Relaxed structures: amorphous Hf55Si34Al11 oxynitride with 50% N

A learned potential made each cell by melting and quenching, and DFT then relaxed it at 0 K.

A cell of the glass, with its volume free (Al5Hf22N31O31Si13), relaxed in r2SCAN+rVV10:
102
Lattice="10.7501 0 0 0 10.7501 0 0 0 10.7501" pbc="T T T"
O 1.121 4.274 0.019
Al 4.899 7.614 0.535
Al 9.886 8.606 0.477
N 2.075 10.035 0.538
N 2.92 7.112 0.727
O 7.057 3.286 0.855
N 8.536 7.347 0.867
O 4.51 3.235 1.043
Si 8.816 0.872 1.132
O 10.171 1.867 1.081
N 2.009 2.097 1.086
O 9.853 10.274 1.111
Al 0.827 0.582 1.21
Si 9.056 5.684 1.191
Si 3.678 1.8 1.253
Si 2.059 8.507 1.313
N 6.015 8.734 1.533
O 0.474 8.041 1.607
N 5.275 6.19 1.91
Hf 0.435 3.555 1.955
N 10.47 5.451 2.044
Hf 5.998 4.215 2.176
O 7.786 5.267 2.225
N 7.825 0.859 2.515
N 4.379 0.951 2.535
Hf 7.089 7.265 2.518
Hf 6.145 10.378 2.596
N 2.857 8.556 2.811
Hf 3.499 6.617 2.947
O 1.208 0.448 2.991
Al 0.067 6.95 3.077
O 9.978 2.686 3.567
N 1.634 3.552 3.563
Hf 3.06 10.338 3.551
O 6.216 2.918 3.707
O 9.106 7.129 3.783
O 7.264 8.99 3.792
O 1.572 6.305 3.916
O 4.129 4.74 4.145
Hf 8.182 2.032 4.233
O 0.314 8.566 4.181
Hf 0.817 1.765 4.457
O 4.494 7.334 4.525
N 5.079 10.277 4.536
Hf 9.126 9.086 4.64
Si 2.789 3.835 4.727
O 6.741 6.372 4.683
Hf 4.964 1.657 4.759
N 9.352 0.365 4.986
N 2.986 2.229 5.296
Al 5.154 5.816 5.335
Hf 5.969 8.564 5.397
N 2.179 10.301 5.393
O 8.195 3.952 5.464
Si 1.199 8.932 5.527
Si 1.386 6.137 5.582
Hf 8.573 5.958 5.658
O 10.564 5.76 5.846
N 6.778 1.612 5.863
O 2.392 4.894 5.958
N 8.099 8.289 6.217
N 1.832 7.577 6.289
N 0.365 1.52 6.524
Si 9.987 0.185 6.569
O 5.466 4.519 6.559
N 0.046 9.422 6.723
O 5.16 7.072 6.869
O 4.499 1.044 6.975
Hf 2.489 0.703 7.054
Si 6.089 0.71 7.159
Hf 7.171 3.505 7.205
N 6.179 9.722 7.364
Si 7.891 9.247 7.63
N 8.19 5.53 7.719
N 8.788 10.741 7.804
Si 0.229 2.283 8.027
O 0.917 3.754 8.207
Hf 1.153 8.359 8.237
Hf 4.791 5.443 8.348
N 6.714 1.702 8.38
N 9.306 2.629 8.399
Hf 4.575 8.458 8.38
N 2.874 9.794 8.421
O 3.104 7.001 8.621
Hf 9.902 4.799 8.698
O 0.529 6.383 8.835
N 1.369 1.315 8.866
Si 8.325 1.257 8.88
O 8.072 8.395 8.975
O 6.086 4.065 9.061
O 3.368 4.468 9.354
Hf 7.632 6.615 9.616
N 5.579 6.895 9.623
O 0.016 8.748 9.743
Hf 2.266 2.784 9.898
Hf 2.059 5.896 10.037
Si 3.251 10.363 10.078
N 4.018 1.205 10.327
Hf 6.043 2.339 10.277
O 4.446 9.197 10.272
N 8.926 5.083 10.371
N 7.87 0.994 10.48

A cell of the glass, with its volume free (Al4Hf21N30O31Si14), relaxed in r2SCAN+rVV10:
100
Lattice="10.6 0 0 0 10.6 0 0 0 10.6" pbc="T T T"
O 5.251 6.285 0.134
Si 0.873 9.843 0.319
O 9.327 6.852 0.424
N 0.849 8.167 0.419
O 5.74 1.085 0.543
Al 3.512 5.788 0.506
Hf 7.284 6.406 0.497
O 1.2 1.905 0.551
N 8.097 2.338 0.574
Hf 3.759 0.84 0.697
O 3.318 4.039 0.792
O 4.472 9.454 0.783
Si 9.186 3.754 0.876
O 10.001 10.492 0.933
N 2.035 10.339 1.43
N 8.057 4.841 1.551
Al 10.447 7.388 1.807
Hf 2.788 8.355 1.755
O 3.417 1.963 2.249
Si 8.212 2.046 2.317
N 9.861 2.69 2.253
N 3.102 6.172 2.42
O 9.19 8.533 2.494
Si 9.44 10.157 2.464
Hf 1.227 1.675 2.554
N 7.994 0.389 2.702
N 6.767 6.759 2.823
Hf 3.533 3.974 2.868
Si 7.146 4.953 3.019
O 10.224 6.028 3.031
N 1.136 8.024 3.083
N 1.544 3.635 3.446
O 5.558 4.458 3.389
N 7.645 3.115 3.494
N 3.654 9.267 3.549
N 10.492 0.089 3.683
Hf 9.81 3.937 4.005
Hf 1.607 6.193 4.011
Hf 8.451 7.327 4.003
Hf 5.236 7.993 4.036
O 7.107 8.967 4.242
Si 7.357 0.021 4.266
O 2.132 0.902 4.293
O 6.006 0.932 4.295
O 8.152 5.334 4.386
Hf 1.636 9.415 4.38
N 4.034 2.649 4.768
Hf 6.039 3.018 4.862
Hf 4.042 0.569 4.983
O 3.141 5.05 5.071
Si 10.01 0.676 5.297
N 0.362 4.992 5.448
N 10.432 2.354 5.526
Hf 2.104 2.954 5.465
O 5.134 6.678 5.489
O 2.211 7.808 5.528
N 8.359 0.343 5.586
O 4.999 9.289 5.659
N 9.703 7.587 5.884
Si 4.295 5.485 6.164
O 7.408 2.851 6.291
N 0.292 10.225 6.419
Si 10.055 6.009 6.469
N 2.815 1.094 6.738
N 5.259 4.278 6.833
N 5.404 0.817 6.962
O 8.789 5.068 7
Si 10.301 8.737 7.072
Al 2.773 8.047 7.2
Si 5.275 9.724 7.192
Hf 7.438 1.151 7.356
Hf 10.331 3.51 7.359
O 3.299 6.293 7.375
N 2.358 3.756 7.531
Al 1.366 0.583 7.748
O 6.826 9.369 7.692
Hf 4.26 2.386 7.8
Hf 7.101 4.187 7.945
N 0.432 5.76 7.9
O 1.136 8.248 7.893
Si 2.079 5.333 8.014
N 4.127 8.911 8.128
O 8.754 2.632 8.311
N 0.643 2.093 8.482
N 9.304 8.556 8.506
N 6.208 2.526 8.874
Si 7.854 9.281 9.022
N 7.975 0.369 9.375
O 7.434 5.492 9.365
O 0.795 10.453 9.412
Hf 10.522 7.159 9.476
O 3.404 1.868 9.57
O 2.261 5.402 9.645
Hf 9.909 1.569 9.914
Hf 1.798 3.322 9.924
Hf 4.874 8.217 9.94
O 7.012 8.374 10.113
Si 6.882 1.626 10.166
N 10.33 3.866 10.266
O 3.175 7.463 10.516

A cell of the glass, with its volume free (Al4Hf21N30O29Si13), relaxed in r2SCAN+rVV10:
97
Lattice="10.5778 0 0 0 10.5778 0 0 0 10.5778" pbc="T T T"
O 8.759 3.364 0.246
O 3.51 4.071 0.294
O 6.438 4.464 0.339
Hf 4.819 7.815 0.606
N 2.661 0.741 0.696
Si 8.541 7.075 0.9
N 6.953 7.707 0.881
Si 2.621 9.675 1.079
O 0.744 3.813 1.2
O 9.932 0.578 1.282
O 9.002 5.595 1.368
N 3.34 6.42 1.371
Si 1.651 7.006 1.559
N 1.345 8.72 1.721
Hf 7.659 4.067 1.804
Si 3.82 4.798 1.778
O 3.946 9.185 2.017
N 8.97 8.062 2.34
O 7.572 2.225 2.49
Si 7.229 8.444 2.523
O 5.296 4.606 2.608
N 6.871 10.11 2.603
Si 1.162 4.357 2.719
Hf 0.042 10.044 2.716
N 0.842 6.097 2.795
N 2.837 3.994 2.93
Si 7.654 0.84 3.302
O 4.398 1.204 3.426
N 6.103 7.635 3.535
Hf 5.012 9.917 3.553
O 1.32 0.575 3.673
N 8.317 5.086 3.737
O 9.126 0.389 3.872
Hf 4.492 3.076 3.947
N 0.306 3.533 3.932
Hf 9.833 6.879 3.854
Hf 6.478 5.825 4.543
Si 9.483 4.18 4.625
O 6.875 1.245 4.714
N 10.463 8.649 4.782
Hf 1.579 2.092 4.915
N 6.012 3.813 5.158
O 7.702 9.209 5.282
O 8.741 2.973 5.423
Al 9.222 9.946 5.351
Si 7.112 2.633 5.542
O 3.289 2.991 5.53
N 4.651 9.478 5.489
O 2.253 6.848 5.59
O 10.04 5.346 5.703
O 7.71 6.674 5.827
O 2.441 0.505 6.247
Hf 6.305 8.448 6.341
Hf 1.108 8.315 6.401
Si 4.026 0.046 6.531
N 5.018 6.595 6.475
O 9.733 0.332 6.68
O 5.041 1.347 6.704
N 0.758 2.599 6.743
Si 3.364 6.397 6.689
O 7.353 2.236 7.117
Hf 0.905 4.554 7.253
N 2.994 4.947 7.512
Hf 9.468 2.081 7.59
Hf 4.305 3.11 7.6
Hf 8.716 6.224 7.584
N 10.557 7.151 7.615
O 6.913 9.861 7.784
Al 1.508 0.965 7.863
O 2.81 7.464 7.928
Al 6.554 0.961 8.03
N 5.872 4.49 8.125
Si 5.634 6.138 8.104
N 4.102 9.963 8.087
N 6.91 7.27 8.185
N 1.336 9.552 8.183
N 9.186 4.324 8.26
Si 2.892 8.971 8.628
N 2.94 1.948 8.726
O 8.134 1.357 9.177
N 0.224 1.523 9.209
N 5.593 1.982 9.232
N 1.211 4.266 9.238
Hf 7.088 3.418 9.387
Hf 0.147 8.138 9.448
O 4.705 6.57 9.462
Hf 7.368 8.78 9.487
Hf 2.741 5.591 9.708
Hf 4.243 0.597 9.827
N 9.007 6.957 9.822
O 9.246 9.566 9.791
Al 9.484 0.732 10.2
Hf 10.08 4.848 10.234
N 3.136 8.794 10.271
O 5.696 9.591 10.284
Hf 1.703 2.413 10.384
N 1.065 6.593 10.552

A cell of the glass, with its volume free (Al4Hf22N30O31Si13), relaxed in r2SCAN+rVV10:
100
Lattice="10.7918 0 0 0 10.7918 0 0 0 10.7918" pbc="T T T"
Hf 3.773 1.021 0.401
Al 8.937 2.52 0.445
Si 4.69 5.969 0.431
Hf 3.453 8.503 0.394
O 8.723 0.521 0.456
O 9.14 4.323 0.57
Si 8.415 9.677 0.631
N 9.869 8.784 0.694
O 5.669 0.312 0.891
N 5.992 4.907 0.923
Hf 7.833 5.833 0.967
O 0.828 6.229 1.058
N 4.241 2.721 1.409
N 3.583 6.596 1.593
N 2.189 0.731 1.769
Hf 0.113 0.947 1.844
O 1.86 8.877 1.815
Si 2.137 5.811 2.048
O 9.658 2.491 2.115
N 1.75 4.153 2.089
O 7.643 9.605 2.067
Hf 10.452 4.428 2.237
Hf 0.059 7.98 2.328
O 9.38 6.171 2.399
O 4.411 9.181 2.437
O 6.905 6.941 2.582
Hf 5.594 3.792 2.714
Hf 5.995 0.106 2.901
Hf 2.723 2.511 2.893
Al 2.832 10.082 2.914
O 6.676 2.035 3.234
O 10.225 10.328 3.152
O 1.398 6.612 3.358
Hf 5.03 7.332 3.388
N 4.665 5.4 3.553
Al 8.548 9.593 3.596
O 4.192 0.531 3.764
N 0.659 1.698 3.905
N 7.366 4.378 3.948
N 9.488 8.082 4.029
Hf 8.062 6.283 4.148
O 10.289 4.256 4.191
N 4.088 3.015 4.306
N 1.861 9.945 4.447
Si 0.483 0.062 4.546
N 7.234 10.461 4.462
Si 7.414 2.814 4.626
O 3.39 7.55 4.666
Si 10.435 2.788 4.927
Si 3.951 4.644 4.852
Si 1.993 6.616 4.939
O 6.369 7.444 5.084
N 8.874 2.144 5.185
N 2.312 4.992 5.164
Al 4.568 1.487 5.409
N 6.285 2.328 5.899
Hf 3.193 9.274 5.95
N 10.301 10.52 5.949
N 1 7.437 6.008
Hf 9.897 8.237 6.047
Hf 7.991 0.471 6.2
O 8.437 6.711 6.226
O 0.539 2.956 6.271
N 4.695 4.863 6.348
N 4.546 10.659 6.437
Si 7.087 7.724 6.579
O 7.98 9.105 6.649
Hf 2.171 3.869 6.939
Si 5.374 3.401 6.995
N 3.783 2.443 7.1
O 3.575 7.827 7.369
N 2.015 10.099 7.479
Si 0.343 10.423 7.515
N 2.377 5.648 7.968
N 6.223 7.459 7.976
Hf 1.63 7.712 8.017
Hf 3.656 0.547 8.112
O 7.488 0.761 8.088
Hf 4.545 6.001 8.087
N 10.504 8.934 8.112
O 0.057 1.006 8.37
N 5.939 4.149 8.396
O 1.102 3.534 8.939
O 0.14 6.459 9.156
Si 0.832 1.991 9.4
O 5.025 1.547 9.492
Si 6.653 7.815 9.607
Hf 9.657 7.845 9.649
O 2.323 1.434 9.689
Hf 1.747 5.326 9.831
Hf 6.873 0.623 9.899
N 7.957 6.753 10.027
O 2.302 7.507 9.972
N 7.462 9.328 10.042
O 3.789 10.053 9.97
N 3.867 5.019 10.066
Hf 5.444 3.508 10.161
N 5.239 7.443 10.538
O 7.302 2.515 10.592
O 10.703 2.033 10.744

A cell of the glass, with its volume free (Al4Hf21N30O29Si13), relaxed in r2SCAN+rVV10:
97
Lattice="10.5663 0 0 0 10.5663 0 0 0 10.5663" pbc="T T T"
Hf 7.821 5.101 0.045
Si 7.778 8.012 0.069
N 9 9.171 0.197
O 6.162 8.514 0.291
N 5.544 5.503 0.555
O 6.949 0.696 0.721
O 6.971 3.255 0.716
Si 10.474 8.579 0.775
O 9.401 1.737 0.983
N 3.326 7.923 1.102
N 7.831 6.851 1.299
O 1.904 1.402 1.428
Hf 0.079 3.287 1.555
N 10.541 7.118 1.619
O 4.103 2.71 1.713
N 9.245 4.66 1.733
Hf 2.595 9.862 1.667
Al 7.684 1.9 1.82
Hf 5.375 7.201 1.78
Hf 1.942 6.29 1.888
O 0.455 9.706 1.903
Hf 5.48 4.165 2.235
Si 9.168 6.314 2.296
O 1.794 4.265 2.355
O 4.305 10.187 2.645
O 3.907 5.891 2.683
Hf 2.63 2.341 3.111
O 6.687 2.739 3.084
O 6.355 5.632 3.237
Hf 10.389 0.336 3.316
O 8.518 1.069 3.257
N 6.06 8.295 3.413
N 0.501 2.372 3.543
O 1.968 0.19 3.686
N 1.721 7.05 3.853
Si 5.109 9.555 3.946
N 8.925 6.51 4.049
O 4.036 3.848 4.144
Hf 3.173 5.743 4.629
O 5.974 0.178 4.663
Hf 6.78 6.95 4.711
O 3.639 1.659 4.804
Hf 7.791 2.302 4.798
O 10.273 9.593 4.796
Si 0.276 3.109 5.048
N 9.291 3.762 5.158
N 3.969 8.954 5.173
O 1.444 4.312 5.346
Si 4.56 2.877 5.385
Si 9.096 5.448 5.388
Hf 0.735 7.757 5.425
Hf 2.801 10.466 5.547
N 4.973 6.126 5.632
N 6.157 3.022 5.821
N 8.22 0.838 6.153
O 0.55 1.952 6.225
N 7.747 5.744 6.443
N 10.291 6.111 6.518
N 2.33 6.568 6.482
Hf 6.399 0.042 6.621
N 6.342 8.46 6.661
Hf 9.893 10.449 6.709
Si 1.233 5.291 6.783
N 1.451 9.512 6.771
O 3.927 3.202 6.9
Hf 4.234 7.615 6.926
O 4.351 0.561 7.006
Hf 6.022 4.818 6.961
O 9.023 8.747 7.28
Si 4.008 1.894 7.953
Al 0.854 2.333 8.008
N 1.232 4.193 8.029
Al 8.888 6.099 7.967
Si 7.5 8.512 7.955
O 4.761 6.154 8.322
N 2.455 1.565 8.523
N 10.536 0.667 8.607
N 7.047 10.019 8.711
Hf 1.836 10.11 8.721
O 3.319 8.407 8.778
N 6.379 4.358 8.927
O 8.044 2.059 8.964
N 7.778 7.232 9.065
O 9.218 4.985 9.241
N 5.068 1.729 9.278
Si 1.982 4.621 9.512
Al 6.593 2.696 9.568
N 3.594 4.052 9.642
Si 4.954 5.077 9.588
Hf 8.867 0.574 9.868
Si 2.557 7.712 10.11
N 1.957 6.15 10.187
Hf 5.624 10.382 10.196
N 1.241 8.858 10.267
O 1.266 3.378 10.419
O 3.526 0.014 10.533
Hf 3.16 2.203 10.527

A cell of the glass, with its volume free (Al5Hf22N31O31Si13), relaxed in r2SCAN+rVV10:
102
Lattice="10.7562 0 0 0 10.7562 0 0 0 10.7562" pbc="T T T"
Hf 10.023 6.89 0.056
O 8.472 4.796 0.33
O 0.312 5.174 0.324
N 1.775 2.959 0.404
Si 5.232 3.551 0.388
Hf 0.983 9.933 0.445
Si 2.993 1.758 0.522
O 3.051 9.324 0.459
Si 9.934 4.01 0.578
O 8.065 9.866 0.613
Hf 2.568 4.96 0.749
O 10.264 0.572 1.145
O 5.773 7.479 1.164
O 4.282 2.484 1.341
N 2.111 0.65 1.508
O 0.178 8.247 1.464
Si 8.756 0.125 1.654
O 5.207 10.702 1.65
O 6.1 4.091 1.789
O 8.879 6.78 1.966
O 7.833 1.365 2.084
Hf 0.679 2.157 2.132
N 9.912 3.606 2.225
Hf 8.009 4.94 2.406
O 3.707 5.034 2.481
Hf 3.49 10.148 2.492
Hf 5.949 1.45 2.637
O 1.245 6.188 2.671
Si 5.837 7.497 2.785
Si 0.817 7.74 2.938
Al 8.84 8.237 3.002
O 9.209 10.012 2.974
Si 5.112 4.568 3.137
N 7.124 8.417 3.419
N 2.059 8.8 3.361
N 6.09 5.951 3.558
N 4.642 8.501 3.573
N 1.737 3.354 3.655
O 3.302 0.897 3.877
O 5.141 3.13 3.942
Al 1.774 5.176 4.052
N 10.317 8.02 4.116
N 0.456 1.283 4.173
N 8.164 4.063 4.156
N 5.968 0.249 4.317
Si 2.083 1.892 4.493
Hf 10.053 3.445 4.547
Si 3.199 8.084 4.452
Si 6.089 9.301 4.499
Hf 10.353 10.287 4.791
N 2.837 6.503 4.895
N 0.246 5.101 5.28
Al 6.67 6.582 5.366
Hf 5.113 1.627 5.687
O 3.385 8.956 5.84
O 8.907 0.136 5.918
Al 7.609 4.132 5.923
Hf 10.259 7.081 5.927
N 6.165 8.318 5.911
N 2.721 1.814 6.096
O 6.929 2.405 6.088
N 8.385 6.173 6.113
O 6.028 5.131 6.261
N 0.773 9.749 6.426
O 3.15 4.548 6.506
Si 2.744 6.151 6.546
N 9.292 3.331 6.609
Al 8.524 1.607 6.88
Hf 2.686 10.482 6.915
N 4.852 0.131 7.054
Si 2.919 3.076 7.232
N 1.198 6.489 7.283
Hf 0.025 4.585 7.428
O 9.332 8.22 7.457
Hf 5.03 8.666 7.588
N 3.865 6.729 7.719
N 4.54 2.895 7.787
O 9.964 1.117 8.017
Hf 10.361 9.911 8.044
N 1.474 3.316 8.092
Hf 5.014 4.928 8.148
Hf 8.063 6.702 8.134
O 7.503 1.546 8.374
N 3.103 9.278 8.549
O 7.027 4.866 8.599
Hf 5.498 1.231 8.822
O 9.717 5.688 8.803
O 6.279 7.519 8.752
Hf 2.127 7.498 8.879
Hf 0.607 1.96 9.339
Hf 7.908 3.242 9.426
N 0.997 10.716 9.402
N 5.457 9.887 9.566
O 0.308 8.283 9.651
N 3.607 1.021 9.891
Si 3.783 10.07 9.917
O 8.379 7.619 10.031
N 9.777 2.833 10.17
N 4.282 4.639 10.301
N 6.304 2.556 10.377
O 2.344 6.654 10.584
Hf 6.686 8.604 10.576
